Relaxed point defects in AgGaTeSe (I212121)

Each is one defect in a periodic cell, named by the atoms that it adds and removes. Nearby atoms may have rearranged, and its site needn't be the most stable one. Unless it was free, the lattice is the bulk crystal's, which may come from another functional.

One interstitial Ga atom (Ag12Ga13Se12Te12, charge +2, atomic moments summing to 0.7 μB), loosely relaxed in r2SCAN+rVV10:
49
Lattice="-3.027 -9.4271 -5.7189 3.027 -9.4271 5.7189 -12.1082 0 0" pbc="T T T"
Ag -8.836 -7.777 -4.555
Ag -2.894 -7.812 -4.557
Ga -12.098 -10.995 -4.369
Ga -5.955 -11.007 -4.388
Te -10.614 -9.346 -3.032
Te -13.598 -12.517 -2.858
Te -4.587 -9.346 -2.929
Te -1.508 -6.257 -2.794
Te -7.532 -6.204 -2.752
Te -7.434 -12.425 -2.727
Ga -12.122 -7.924 -1.474
Ga -6.128 -7.907 -1.389
Ga -12.234 -14.113 -1.327
Ag -3.192 -10.982 -1.267
Ga -6.016 -14.089 -1.246
Ag -9.342 -10.931 -1.236
Ag -9.342 -4.713 -1.219
Ag -3.163 -4.704 -1.153
Se -1.375 -9.403 -0.096
Se -7.655 -2.954 -0.07
Se -7.561 -15.519 0.021
Se -1.562 -15.548 -0.012
Se -10.575 -12.909 -0.041
Se -7.583 -9.297 -0.032
Se -4.483 -6.686 0.023
Se -10.647 -6.643 -0.026
Se -1.482 -2.973 -0.002
Se -10.598 -0.268 -0.042
Se -4.524 -0.326 0.006
Se -4.469 -12.84 0.078
Ag -5.972 -10.983 1.208
Ga -2.833 -8.078 1.23
Ag 0.148 -4.734 1.186
Ag 0.25 -11.044 1.255
Ga -9.123 -7.988 1.285
Ga -9.097 -14.187 1.41
Ga -2.961 -14.199 1.439
Ag -6.185 -4.397 1.478
Ga -4.782 -6.247 2.725
Te -1.652 -6.221 2.748
Te -7.661 -12.515 2.785
Te -1.521 -12.542 2.826
Te -4.387 -9.472 2.841
Te -7.799 -6.273 2.788
Te 1.522 -9.342 2.948
Ga -9.135 -11.009 4.318
Ag -6.171 -7.927 4.342
Ga -3.005 -11.088 4.383
Ag -0.25 -7.781 4.498

Se in place of one Ag atom (Ag11Ga12Se13Te12, charge +3), loosely relaxed in r2SCAN+rVV10:
48
Lattice="-3.027 -9.4271 -5.7189 3.027 -9.4271 5.7189 -12.1082 0 0" pbc="T T T"
Ag -8.887 -7.782 -4.56
Se -2.767 -7.773 -4.633
Ga -6.024 -11.078 -4.531
Ga -11.954 -11.177 -4.219
Te -4.586 -9.418 -2.955
Te -10.648 -9.327 -2.973
Te -13.606 -6.24 -2.882
Te -1.475 -12.577 -2.767
Te -7.443 -12.385 -2.772
Te -7.55 -6.218 -2.781
Ga -12.1 -14.175 -1.372
Ga -6.095 -14.156 -1.399
Ga -6.087 -7.815 -1.362
Ga -12.157 -8.019 -1.319
Ag -3.287 -4.676 -1.25
Ag -3.167 -10.993 -1.195
Ag -9.26 -10.892 -1.226
Ag -9.236 -4.674 -1.171
Se -7.586 -15.549 -0.06
Se -1.495 -3.046 -0.089
Se -10.621 -12.806 -0.017
Se -4.571 -12.848 0.014
Se -1.573 -9.289 0.047
Se -7.548 -9.237 -0.028
Se -10.624 -6.617 -0.044
Se -4.5 -6.598 0.014
Se -7.518 -3.043 0.03
Se -4.551 -0.287 -0.041
Se -1.558 -15.471 0.076
Se -10.524 -0.497 0.063
Ga -9.024 -14.101 1.22
Ag -5.943 -10.956 1.218
Ag 0.179 -4.708 1.182
Ag 0.197 -10.88 1.259
Ga -9.013 -7.851 1.347
Ag -5.771 -4.654 1.252
Ga -3.074 -14.074 1.481
Ga -3.003 -7.885 1.453
Te -7.63 -12.563 2.801
Te -1.58 -12.426 2.784
Te -7.555 -6.216 2.815
Te -1.557 -6.199 2.802
Te -4.564 -9.363 2.966
Te -10.51 -9.276 2.961
Ga -9.154 -11.037 4.283
Ga -3.106 -11.015 4.364
Ag -6.32 -7.896 4.603
Ag -0.164 -7.748 4.557

Se in place of one Ag atom (Ag11Ga12Se13Te12, charge +1), loosely relaxed in r2SCAN+rVV10:
48
Lattice="-3.027 -9.4271 -5.7189 3.027 -9.4271 5.7189 -12.1082 0 0" pbc="T T T"
Ag -8.776 -7.809 -4.552
Ga -12.027 -11.106 -4.358
Ga -6.022 -11.115 -4.289
Te -10.65 -9.338 -3.022
Te -4.645 -9.344 -3.024
Te -7.549 -12.578 -2.778
Te -1.487 -12.454 -2.777
Te -13.54 -6.082 -2.803
Te -7.543 -6.247 -2.689
Ga -12.082 -14.092 -1.457
Ga -6.105 -14.21 -1.363
Ga -12.178 -8.034 -1.382
Ga -6.127 -8.02 -1.367
Ag -9.265 -10.918 -1.274
Ag -3.371 -10.951 -1.249
Ag -9.365 -4.711 -1.175
Ag -3.398 -4.68 -1.14
Se -10.495 -0.409 -0.07
Se -7.552 -15.562 0.036
Se -1.47 -15.434 0.04
Se -4.536 -12.932 0.021
Se -10.586 -12.829 -0.009
Se -1.572 -9.343 -0.03
Se -10.683 -6.677 -0.015
Se -4.51 -6.739 -0.02
Se -7.552 -3.062 -0.011
Se -1.545 -3.059 -0.008
Se -4.531 -0.391 0.026
Se -7.593 -9.328 0.056
Se -11.569 -16.713 0.921
Ag -5.755 -4.733 1.086
Ag -5.774 -10.943 1.225
Ag 0.193 -10.902 1.224
Ag 0.21 -4.671 1.211
Ga -8.944 -14.05 1.307
Ga -9.093 -7.937 1.383
Ga -2.935 -7.931 1.426
Ga -3.066 -14.14 1.532
Te -7.661 -6.162 2.645
Te -1.581 -12.453 2.793
Te -7.583 -12.44 2.813
Te -1.519 -6.234 2.838
Te -4.486 -9.314 3
Te 1.529 -9.336 3.018
Ga -9.167 -11.047 4.392
Ga -3.105 -11.034 4.379
Ag -6.308 -7.672 4.485
Ag -0.19 -7.778 4.671

Se in place of one Ga atom (Ag12Ga11Se13Te12, charge +1), relaxed in r2SCAN+rVV10:
48
Lattice="-3.027 -9.4271 -5.7189 3.027 -9.4271 5.7189 -12.1082 0 0" pbc="T T T"
Ag -8.844 -7.832 -4.55
Ag -2.86 -7.792 -4.52
Ga -12.073 -11.022 -4.339
Ga -5.946 -11.042 -4.301
Te -10.609 -9.372 -2.976
Te -4.579 -9.317 -2.886
Te -13.576 -12.513 -2.799
Te -7.501 -12.485 -2.782
Te -7.558 -6.18 -2.809
Te -13.557 -6.252 -2.748
Ga -12.188 -14.202 -1.378
Ga -12.1 -7.946 -1.393
Ga -6.145 -7.837 -1.392
Ga -6.147 -14.167 -1.344
Ag -3.207 -4.64 -1.27
Ag -9.248 -10.93 -1.198
Ag -3.136 -10.91 -1.197
Ag -9.343 -4.7 -1.219
Se -10.504 -12.994 -0.087
Se -7.646 -2.915 -0.106
Se -7.551 -15.591 0.023
Se -1.547 -15.542 0.017
Se -4.538 -12.868 -0.048
Se -1.259 -9.465 0.014
Se -7.548 -9.253 0.005
Se -10.604 -6.631 0.013
Se -4.762 -6.356 -0.012
Se -1.502 -2.985 -0.005
Se -4.5 -0.353 0.035
Se -10.614 -0.319 0.019
Ag 0.461 -11.11 1.216
Ag -5.837 -10.941 1.223
Se -3.031 -7.899 1.223
Ag 0.166 -4.691 1.202
Ag -6.094 -4.495 1.272
Ga -9.026 -14.226 1.402
Ga -3.013 -14.143 1.372
Ga -9.038 -7.911 1.371
Te -1.549 -12.456 2.717
Te -7.626 -12.49 2.755
Te -7.655 -6.229 2.791
Te -1.552 -6.228 2.829
Te -10.532 -9.351 2.958
Te -4.527 -9.329 3.014
Ga -9.114 -11.039 4.341
Ga -2.997 -11.037 4.351
Ag -6.315 -7.786 4.59
Ag -0.182 -7.828 4.557

Te in place of one Ag atom (Ag11Ga12Se12Te13, charge +3), loosely relaxed in r2SCAN+rVV10:
48
Lattice="-3.027 -9.4271 -5.7189 3.027 -9.4271 5.7189 -12.1082 0 0" pbc="T T T"
Ag -8.862 -7.748 -4.579
Ga -6.019 -11.092 -4.483
Ga -11.843 -11.209 -4.175
Te -4.592 -9.383 -2.991
Te -10.608 -9.307 -2.963
Te -13.617 -6.269 -2.896
Te -13.564 -12.521 -2.776
Te -7.563 -6.172 -2.786
Te -7.463 -12.394 -2.747
Ga -6.095 -14.163 -1.404
Ga -6.099 -7.783 -1.382
Ga -12.118 -14.093 -1.347
Ga -12.159 -8.007 -1.33
Ag -3.293 -4.71 -1.275
Ag -9.282 -10.901 -1.186
Ag -3.175 -10.942 -1.222
Ag -9.284 -4.68 -1.14
Se -7.599 -15.581 -0.086
Se -1.523 -3.088 -0.077
Se -1.628 -15.354 0.036
Se -10.607 -12.804 0.044
Se -4.604 -12.793 -0.01
Se -7.549 -9.21 -0.039
Se -10.637 -6.626 -0.003
Se -4.508 -6.614 0.016
Se -7.485 -3.091 0.031
Se -10.465 -0.68 0.002
Se -4.537 -0.292 -0.004
Se -1.563 -9.288 0.054
Te 0.25 -17.312 0.751
Ga -9.012 -14.162 1.249
Ag -5.943 -10.897 1.229
Ag 0.198 -4.683 1.203
Ag 0.213 -10.838 1.285
Ag -5.721 -4.673 1.276
Ga -8.998 -7.836 1.357
Ga -3.114 -13.987 1.483
Ga -3.009 -7.894 1.464
Te -7.606 -12.587 2.759
Te -1.574 -12.398 2.804
Te -1.553 -6.199 2.794
Te -7.557 -6.188 2.86
Te -4.563 -9.353 3.013
Te -10.468 -9.269 3.017
Ga -9.183 -11.158 4.236
Ga -3.091 -11.015 4.401
Ag -6.415 -7.942 4.634
Ag -0.181 -7.755 4.568

Te in place of one Ag atom (Ag11Ga12Se12Te13, charge +1), loosely relaxed in r2SCAN+rVV10:
48
Lattice="-3.027 -9.4271 -5.7189 3.027 -9.4271 5.7189 -12.1082 0 0" pbc="T T T"
Ag -8.737 -7.814 -4.53
Ga -11.975 -11.177 -4.306
Ga -6.073 -11.137 -4.274
Te -4.731 -9.366 -2.96
Te -10.641 -9.342 -3.007
Te -7.604 -12.587 -2.754
Te -1.529 -12.423 -2.748
Te -7.55 -6.201 -2.688
Te -13.488 -6.099 -2.748
Ga -12.136 -14.102 -1.46
Ga -6.082 -14.163 -1.371
Ga -12.168 -8.038 -1.344
Ga -6.222 -8.012 -1.341
Ag -9.31 -10.918 -1.223
Ag -3.357 -10.888 -1.183
Ag -9.396 -4.677 -1.164
Ag -3.445 -4.653 -1.125
Se -10.28 -0.599 -0.283
Se -4.494 -6.786 -0.071
Se -7.482 -15.547 0.041
Se -1.55 -15.431 -0.013
Se -10.6 -12.88 -0.002
Se -4.539 -12.892 0.036
Se -1.544 -9.34 0.044
Se -10.651 -6.691 -0.011
Se -7.517 -3.093 -0.015
Se -1.562 -3.075 0.02
Se -4.56 -0.415 0.027
Se -7.624 -9.342 0.11
Te -11.448 -17.022 0.735
Ag -5.624 -4.73 1.007
Ag 0.271 -10.91 1.247
Ag 0.272 -4.668 1.188
Ga -8.939 -14.092 1.302
Ag -5.728 -10.902 1.262
Ga -9.089 -7.937 1.432
Ga -3.038 -14.129 1.498
Ga -2.956 -7.924 1.457
Te -7.69 -6.039 2.534
Te -7.599 -12.453 2.772
Te -1.584 -12.421 2.784
Te -1.529 -6.185 2.798
Te 1.529 -9.317 3.084
Te -4.545 -9.238 3.052
Ga -9.19 -11.117 4.376
Ga -3.153 -11.015 4.351
Ag -6.356 -7.378 4.468
Ag -0.321 -7.778 4.658

Te in place of one Ag atom (Ag11Ga12Se12Te13, charge +2, atomic moments summing to 0.7 μB), loosely relaxed in r2SCAN+rVV10:
48
Lattice="-3.027 -9.4271 -5.7189 3.027 -9.4271 5.7189 -12.1082 0 0" pbc="T T T"
Ag -8.74 -7.78 -4.555
Ga -6.018 -11.111 -4.369
Ga -11.91 -11.172 -4.252
Te -10.62 -9.305 -3.001
Te -4.653 -9.399 -2.937
Te -7.537 -12.484 -2.756
Te -1.491 -12.454 -2.763
Te -13.566 -6.172 -2.796
Te -7.545 -6.184 -2.717
Ga -6.123 -14.179 -1.392
Ga -12.131 -14.098 -1.427
Ga -6.158 -7.919 -1.369
Ga -12.163 -8.038 -1.333
Ag -9.325 -10.914 -1.217
Ag -3.285 -10.944 -1.153
Ag -9.374 -4.681 -1.163
Ag -3.439 -4.652 -1.137
Se -10.369 -0.604 -0.147
Se -7.542 -15.578 0.012
Se -1.617 -15.386 -0.028
Se -10.614 -12.85 0.014
Se -4.599 -12.879 0.025
Se -7.596 -9.297 0.022
Se -10.656 -6.66 -0.004
Se -4.509 -6.719 -0.014
Se -7.518 -3.101 0.006
Se -1.536 -3.079 -0.043
Se -4.549 -0.376 0.014
Se -1.54 -9.332 0.054
Te -11.629 -17.096 0.745
Ag -5.665 -4.697 1.127
Ag -5.816 -10.891 1.222
Ag 0.256 -4.651 1.186
Ga -8.98 -14.116 1.288
Ag 0.278 -10.869 1.279
Ga -9.037 -7.889 1.375
Ga -3.071 -14.071 1.491
Ga -2.956 -7.909 1.451
Te -7.608 -6.13 2.698
Te -7.608 -12.495 2.759
Te -1.571 -12.413 2.779
Te -1.547 -6.172 2.783
Te -4.515 -9.31 3.014
Te 1.585 -9.261 3.056
Ga -9.193 -11.112 4.303
Ga -3.119 -11.044 4.376
Ag -0.318 -7.769 4.609
Ag -6.326 -7.7 4.552

Te in place of one Ga atom (Ag12Ga11Se12Te13, charge +1), loosely relaxed in r2SCAN+rVV10:
48
Lattice="-3.027 -9.4271 -5.7189 3.027 -9.4271 5.7189 -12.1082 0 0" pbc="T T T"
Ag -8.795 -7.844 -4.656
Ag -2.862 -7.765 -4.489
Ga -5.932 -11.052 -4.285
Ga -12.064 -11.022 -4.338
Te -10.552 -9.367 -3.041
Te -4.597 -9.295 -2.866
Te -7.613 -6.173 -2.871
Te -13.561 -12.5 -2.783
Te -7.504 -12.445 -2.742
Te -13.536 -6.264 -2.711
Ga -12.2 -14.21 -1.368
Ga -12.042 -7.988 -1.427
Ga -6.208 -7.798 -1.426
Ga -6.151 -14.14 -1.33
Ag -3.218 -4.642 -1.268
Ag -9.294 -10.899 -1.166
Ag -3.09 -10.837 -1.183
Ag -9.389 -4.73 -1.238
Se -10.466 -13.044 -0.105
Se -4.514 -12.843 -0.066
Se -7.687 -2.927 -0.135
Se -7.55 -15.6 0.005
Se -1.555 -15.55 0.023
Se -1.083 -9.57 -0.005
Se -7.544 -9.247 0.007
Se -10.597 -6.659 0.021
Se -4.925 -6.225 -0.041
Se -1.5 -3.01 0.015
Se -4.468 -0.398 0.003
Se -10.652 -0.331 0.067
Te -3.079 -7.921 1.072
Ag -5.835 -10.945 1.216
Ag 0.23 -4.685 1.199
Ag 0.604 -11.172 1.258
Ga -9.008 -14.252 1.417
Ga -3.016 -14.138 1.364
Ga -9.031 -7.921 1.389
Ag -6.177 -4.392 1.369
Te -1.534 -12.456 2.689
Te -7.642 -12.483 2.755
Te -7.663 -6.234 2.811
Te -1.549 -6.18 2.829
Te 1.579 -9.341 2.991
Te -4.572 -9.375 3.087
Ga -2.991 -11.082 4.35
Ga -9.126 -11.048 4.363
Ag -6.37 -7.793 4.635
Ag -0.216 -7.807 4.56

Ag in place of one Se atom (Ag13Ga12Se11Te12, charge +1), relaxed in r2SCAN+rVV10:
48
Lattice="-3.027 -9.4271 -5.7189 3.027 -9.4271 5.7189 -12.1082 0 0" pbc="T T T"
Ag -2.969 -7.869 -4.54
Ga -12.12 -11.085 -4.361
Ag -9.04 -7.949 -4.395
Ga -6.073 -11.022 -4.315
Te -4.607 -9.404 -2.905
Te -13.578 -6.251 -2.931
Te -13.561 -12.621 -2.84
Te -7.532 -12.592 -2.77
Te -10.73 -9.482 -2.812
Te -7.503 -6.289 -2.836
Ga -12.142 -7.797 -1.397
Ga -6.013 -7.833 -1.367
Ga -6.067 -14.224 -1.34
Ga -12.078 -14.118 -1.263
Ag -3.161 -11.081 -1.319
Ag -8.827 -10.671 -1.325
Ag -3.045 -4.707 -1.263
Ag -9.087 -4.707 -1.194
Se -1.66 -9.129 -0.157
Se -1.525 -15.548 -0.051
Se -7.552 -15.546 0.045
Se -4.54 -12.886 0
Ag -10.588 -12.473 -0.019
Se -10.592 -6.54 -0.005
Se -4.536 -6.47 -0.002
Se -7.538 -2.94 -0.019
Se -1.537 -2.935 0.012
Se -10.591 -0.315 -0.002
Se -4.536 -0.282 -0.004
Se -7.413 -9.127 0.153
Ag 0.009 -4.707 1.184
Ga -3.008 -14.225 1.334
Ga -9.113 -14.111 1.251
Ag -5.916 -11.078 1.321
Ag -0.241 -10.682 1.311
Ag -6.032 -4.708 1.26
Ga -9.045 -7.799 1.389
Ga -3.058 -7.834 1.363
Te -7.628 -12.622 2.831
Te -1.544 -12.592 2.765
Te -10.455 -9.484 2.805
Te -1.569 -6.287 2.83
Te -4.464 -9.403 2.902
Te -7.607 -6.255 2.923
Ga -3.002 -11.025 4.31
Ga -9.062 -11.081 4.355
Ag -0.034 -7.949 4.387
Ag -6.105 -7.87 4.535

Ag in place of one Se atom (Ag13Ga12Se11Te12, charge -1), relaxed in r2SCAN+rVV10:
48
Lattice="-3.027 -9.4271 -5.7189 3.027 -9.4271 5.7189 -12.1082 0 0" pbc="T T T"
Se -13.603 -9.588 -5.603
Ag -3.018 -7.616 -4.429
Ga -12.089 -10.999 -4.302
Ga -6.083 -10.993 -4.348
Ag -9.175 -7.996 -4.251
Te -13.263 -6.15 -3.053
Te -13.603 -12.666 -3.027
Te -4.574 -9.393 -2.932
Te -7.535 -6.289 -2.801
Te -7.503 -12.516 -2.71
Te -10.58 -9.714 -2.562
Ag -3.006 -4.855 -1.497
Ga -6.03 -14.242 -1.392
Ag -3.124 -11.176 -1.415
Ga -6.063 -7.903 -1.383
Ga -12.048 -7.84 -1.446
Ga -12.226 -14.007 -1.149
Ag -9.017 -4.855 -0.952
Ag -9.349 -11.689 -0.666
Se -1.707 -9.092 -0.25
Se -1.748 -15.692 -0.165
Se -7.605 -9.265 -0.103
Se -1.658 -2.882 -0.142
Se -4.584 -12.855 0.005
Se -4.604 -6.454 -0.049
Se -4.614 -0.249 0.017
Se -7.469 -15.488 0.076
Se -10.63 -6.627 0.111
Se -7.495 -2.897 0.053
Ag -11.251 -12.953 0.894
Ag -0.101 -4.643 1.03
Ga -8.79 -13.626 1.112
Ga -3.071 -14.296 1.259
Ag -6.083 -10.961 1.253
Ga -3.088 -7.798 1.283
Ag -0.298 -10.468 1.36
Ga -8.924 -7.855 1.377
Ag -6.013 -4.697 1.382
Te -1.57 -12.599 2.664
Te -1.553 -6.287 2.736
Te -10.341 -9.527 2.825
Te -4.457 -9.394 2.849
Te -7.681 -6.219 2.967
Te -7.368 -12.584 3.118
Ag -0.127 -8.104 4.236
Ga -3.021 -11.033 4.317
Ga -8.949 -11.048 4.457
Ag -6.043 -7.8 4.509

Ag in place of one Se atom (Ag13Ga12Se11Te12, charge -3), loosely relaxed in r2SCAN+rVV10:
48
Lattice="-3.027 -9.4271 -5.7189 3.027 -9.4271 5.7189 -12.1082 0 0" pbc="T T T"
Ag -8.55 -7.79 -4.558
Ag -2.862 -7.775 -4.469
Ga -12.053 -11.074 -4.408
Ga -6.061 -11.138 -4.244
Te -10.693 -9.219 -3.203
Te -13.533 -12.629 -2.953
Te -4.626 -9.377 -2.925
Te -13.441 -6.198 -2.856
Te -7.635 -12.407 -2.553
Te -7.535 -6.137 -2.649
Ga -12.269 -8.029 -1.451
Ga -6.101 -14.209 -1.407
Ag -3.16 -11.128 -1.39
Ag -3.152 -4.632 -1.431
Ga -6.048 -7.829 -1.321
Ga -12.191 -14.133 -1.053
Ag -9.601 -10.433 -1.016
Ag -9.462 -4.755 -0.916
Se -7.518 -3.029 -0.058
Se -7.343 -15.716 -0.023
Se -1.736 -15.721 0.013
Se -4.539 -12.926 0.001
Ag -10.599 -12.638 0.001
Se -7.412 -9.324 0
Se -1.666 -9.325 -0.006
Se -10.594 -6.936 0.001
Se -4.536 -6.439 -0.006
Se -1.558 -3.03 0.048
Se -4.539 -0.477 -0.003
Se -10.595 -0.303 0.003
Ag 0.382 -4.75 0.911
Ga -8.991 -14.125 1.046
Ag -11.563 -10.408 0.99
Ga -3.031 -7.831 1.317
Ga -2.972 -14.212 1.402
Ag -5.914 -11.117 1.388
Ga -8.915 -8.029 1.446
Ag -5.921 -4.634 1.413
Te -1.437 -12.408 2.537
Te -1.541 -6.137 2.642
Te -7.737 -6.2 2.847
Te -7.647 -12.625 2.947
Te -4.449 -9.372 2.929
Te 1.619 -9.219 3.199
Ga -3.009 -11.143 4.233
Ga -9.129 -11.074 4.405
Ag -6.223 -7.78 4.472
Ag -0.531 -7.793 4.545

Ag in place of one Se atom (Ag13Ga12Se11Te12, charge -2, atomic moments summing to 0.6 μB), loosely relaxed in r2SCAN+rVV10:
48
Lattice="-3.027 -9.4271 -5.7189 3.027 -9.4271 5.7189 -12.1082 0 0" pbc="T T T"
Ag -2.853 -7.669 -4.475
Ga -12.084 -11.047 -4.416
Ag -8.786 -7.88 -4.385
Ga -6.064 -11.064 -4.293
Te -13.735 -12.561 -3.088
Te -10.692 -9.405 -2.959
Te -4.62 -9.319 -2.97
Te -13.375 -6.122 -2.886
Te -7.547 -6.16 -2.651
Te -7.563 -12.431 -2.596
Ga -12.282 -7.963 -1.452
Ga -6.068 -14.24 -1.408
Ag -3.264 -11.078 -1.366
Ag -3.192 -4.683 -1.423
Ga -6.059 -7.849 -1.344
Ga -12.42 -13.962 -1.225
Ag -9.422 -10.756 -0.92
Ag -9.339 -4.78 -0.814
Se -1.671 -9.307 -0.069
Se -7.369 -15.659 0.027
Se -1.715 -15.67 -0.042
Ag -10.619 -12.969 0.024
Se -4.541 -12.93 -0.002
Se -10.595 -6.912 0.001
Se -4.539 -6.481 -0.005
Se -7.476 -2.976 0.01
Se -1.603 -2.97 -0.028
Se -4.543 -0.349 -0.001
Se -10.59 -0.229 0.004
Se -7.412 -9.306 0.053
Ag 0.262 -4.766 0.799
Ag 0.352 -10.708 0.929
Ga -8.762 -13.943 1.209
Ga -3.018 -7.849 1.334
Ga -3.003 -14.239 1.393
Ag -5.817 -11.063 1.355
Ga -8.898 -7.96 1.443
Ag -5.887 -4.677 1.409
Te -1.503 -12.431 2.578
Te -1.524 -6.161 2.637
Te -7.794 -6.126 2.877
Te -10.476 -9.389 2.973
Te -4.448 -9.321 2.967
Te -7.437 -12.559 3.08
Ga -3.006 -11.073 4.282
Ga -9.085 -11.047 4.411
Ag -0.31 -7.885 4.383
Ag -6.227 -7.684 4.473

Ag in place of one Te atom (Ag13Ga12Se12Te11, charge +1), relaxed in r2SCAN+rVV10:
48
Lattice="-3.027 -9.4271 -5.7189 3.027 -9.4271 5.7189 -12.1082 0 0" pbc="T T T"
Ag -2.864 -7.771 -4.534
Ga -6.016 -11.034 -4.331
Ga -11.938 -10.885 -4.208
Ag -10.327 -9.351 -2.93
Te -4.603 -9.354 -2.947
Te -13.499 -12.473 -2.806
Te -7.542 -12.545 -2.84
Te -13.476 -6.29 -2.797
Te -7.555 -6.195 -2.754
Ga -12.006 -8.025 -1.495
Ga -12.15 -14.175 -1.363
Ga -6.119 -14.201 -1.376
Ga -6.095 -7.886 -1.398
Ag -3.227 -11.025 -1.264
Ag -3.175 -4.759 -1.274
Ag -9.278 -4.677 -1.119
Ag -9.077 -11.114 -1.039
Se -1.492 -9.289 -0.12
Se -7.607 -15.569 0.002
Se -1.559 -15.535 -0.018
Se -4.601 -12.872 0
Se -7.661 -9.205 -0.043
Se -10.65 -6.623 0.004
Se -4.548 -6.614 -0.004
Se -1.553 -2.966 -0.035
Se -7.595 -2.914 0.02
Se -10.648 -12.865 0.069
Se -10.55 -0.289 0.075
Se -4.64 -0.335 0.064
Ag -5.73 -17.102 1.049
Ag -5.948 -4.686 1.135
Ag -5.977 -10.913 1.186
Ag 0.171 -4.6 1.183
Ga -3.025 -14.156 1.349
Ag 0.087 -10.891 1.257
Ga -2.918 -7.896 1.315
Ga -9.032 -14.148 1.402
Ga -9.101 -7.853 1.419
Te -7.603 -12.492 2.83
Te -1.579 -12.538 2.799
Te -7.621 -6.218 2.795
Te -1.557 -6.199 2.759
Te -4.453 -9.357 2.857
Te 1.56 -9.36 2.989
Ga -3.105 -11.047 4.307
Ga -9.085 -11.007 4.399
Ag -6.226 -7.871 4.465
Ag -0.261 -7.848 4.536

Ag in place of one Te atom (Ag13Ga12Se12Te11, charge -1), loosely relaxed in r2SCAN+rVV10:
48
Lattice="-3.027 -9.4271 -5.7189 3.027 -9.4271 5.7189 -12.1082 0 0" pbc="T T T"
Ga -11.493 -10.266 -4.956
Ga -6.086 -10.965 -4.343
Ag -3.062 -7.732 -4.325
Ag -9.811 -8.528 -4.072
Te -7.665 -6.587 -3.061
Te -13.169 -12.427 -2.907
Te -7.628 -12.479 -2.817
Te -4.572 -9.497 -2.768
Te -13.293 -6.465 -2.764
Ag -11.487 -10.294 -2.363
Ga -6.082 -7.846 -1.389
Ag -9.029 -4.878 -1.414
Ag -2.943 -4.879 -1.38
Ga -12.142 -14.159 -1.294
Ga -6.153 -14.091 -1.311
Ag -2.74 -11.034 -1.246
Ga -11.632 -8.086 -1.238
Ag -9.076 -10.834 -1.096
Se -7.589 -2.912 -0.27
Se -1.595 -15.538 -0.021
Se -10.573 -12.823 0.027
Se -4.546 -12.752 -0.041
Se -1.561 -8.991 0.025
Se -4.672 -6.408 -0.013
Se -1.625 -2.926 -0.039
Se -7.497 -15.516 0.13
Se -7.568 -9.104 0.094
Se -10.791 -0.271 0.085
Se -4.641 -0.238 0.057
Se -10.557 -6.382 0.174
Ag -0.155 -10.982 1.058
Ga -3.182 -14.235 1.316
Ag -6.055 -10.977 1.306
Ga -3.112 -7.719 1.348
Ag -6.247 -4.588 1.286
Ga -9.087 -14.186 1.407
Ag 0.026 -4.436 1.382
Ga -9.073 -7.763 1.489
Te -1.544 -12.728 2.729
Te -10.611 -9.464 2.773
Te -1.634 -6.144 2.844
Te -7.657 -12.572 2.891
Te -4.409 -9.413 2.885
Te -7.556 -6.315 3.022
Ga -2.885 -11.094 4.245
Ga -9.168 -10.997 4.334
Ag -0.129 -7.9 4.378
Ag -6.024 -8.006 4.648

Ag in place of one Te atom (Ag13Ga12Se12Te11, charge -3), relaxed in r2SCAN+rVV10:
48
Lattice="-3.027 -9.4271 -5.7189 3.027 -9.4271 5.7189 -12.1082 0 0" pbc="T T T"
Ag -2.893 -7.636 -4.375
Ga -6.099 -11.046 -4.284
Ag -9.421 -8.864 -3.995
Te -7.752 -6.622 -3.065
Te -4.624 -9.373 -2.855
Te -13.355 -12.369 -2.762
Ag -11.372 -10.471 -2.816
Te -13.158 -6.586 -2.661
Te -7.691 -12.304 -2.581
Ag -9.151 -9.87 -1.479
Ag -2.93 -4.9 -1.528
Ga -6.134 -7.795 -1.363
Ag -9.169 -4.885 -1.402
Ga -6.255 -14.163 -1.337
Ga -12.217 -14.077 -1.216
Ag -3.142 -11.066 -1.217
Ga -11.49 -8.669 -0.879
Se -7.516 -3.039 -0.322
Se -4.702 -6.305 -0.055
Se -4.546 -0.349 -0.062
Se -1.605 -15.578 -0.009
Se -4.618 -12.895 0.001
Se -10.522 -12.835 -0.004
Se -1.779 -9.103 0.019
Se -1.637 -3.026 0.018
Se -7.528 -15.581 0.153
Se -7.417 -9.111 0.248
Se -10.551 -6.537 0.17
Se -10.857 -0.393 0.201
Ga -8.254 -0.643 0.347
Ag 0.138 -10.764 1.008
Ga -3.246 -7.776 1.321
Ag 0.206 -4.509 1.315
Ag -6.051 -4.45 1.345
Ga -9.161 -14.265 1.422
Ga -3.151 -14.28 1.405
Ag -5.897 -11.07 1.416
Ga -8.978 -7.716 1.545
Te -1.426 -12.635 2.568
Te -1.71 -6.13 2.739
Te -7.742 -12.565 2.883
Te -10.56 -9.352 2.895
Te -7.57 -6.147 3.03
Te -4.502 -9.365 3.056
Ga -2.884 -11.184 4.157
Ga -9.218 -11.019 4.411
Ag -0.27 -7.805 4.363
Ag -6.352 -7.874 4.756
